Relaxed structures: I41/amd YSi2(001) on Fm-3m Au(100)

1 cell of YSi2(001) on 2 of Au(100), with [100] along [001]; the film is strained by +4.0% and +4.0% in the plane and −6.3% along its normal. The learned potential PET-MAD placed the film on the substrate, for up to three pairs of terminations. DFT then relaxed up to 6 Å on each side of the interface, with the rest of the substrate held and the rest of the film rigid, and the same atoms of each slab alone.

The interface (12 Au, 8 Si and 4 Y atoms), relaxed in r2SCAN+rVV10:
24
Lattice="2.9074 2.9074 0 -2.9074 2.9074 0 0 0 38.4" pbc="T T F"
Au -1.451 4.355 7.097
Au 1.456 4.355 7.097
Au 0.001 2.9 9.134
Au 0.001 5.807 9.134
Au -1.447 1.457 11.202
Au -1.447 4.364 11.202
Au 0.008 0.007 13.246
Au 0.008 2.915 13.253
Au -1.445 1.465 15.314
Au 1.463 1.465 15.275
Au 0.01 0.015 17.387
Au 0.01 2.923 17.492
Si 1.464 1.47 18.805
Y -1.443 1.472 19.995
Si 1.465 1.473 21.082
Si 0.012 0.02 22.16
Y 0.012 2.927 23.298
Si 0.008 0.015 24.455
Si -1.436 1.48 25.558
Y 1.466 1.478 26.677
Si -1.438 1.477 27.841
Si 0.01 2.938 29.009
Y 0.016 0.025 30.225
Si 0.015 2.928 31.282

The strained slab of I41/amd YSi2(001) alone (8 Si and 4 Y atoms), relaxed in r2SCAN+rVV10:
12
Lattice="2.9074 2.9074 0 -2.9074 2.9074 0 0 0 25.6" pbc="T T F"
Si 1.473 1.489 6.534
Y -1.436 1.491 7.623
Si 1.471 1.493 8.789
Si 0.021 0.035 9.977
Y 0.019 2.942 11.147
Si 0.014 0.03 12.249
Si -1.43 1.494 13.352
Y 1.472 1.492 14.471
Si -1.432 1.491 15.635
Si 0.016 2.952 16.803
Y 0.022 0.039 18.019
Si 0.021 2.943 19.076
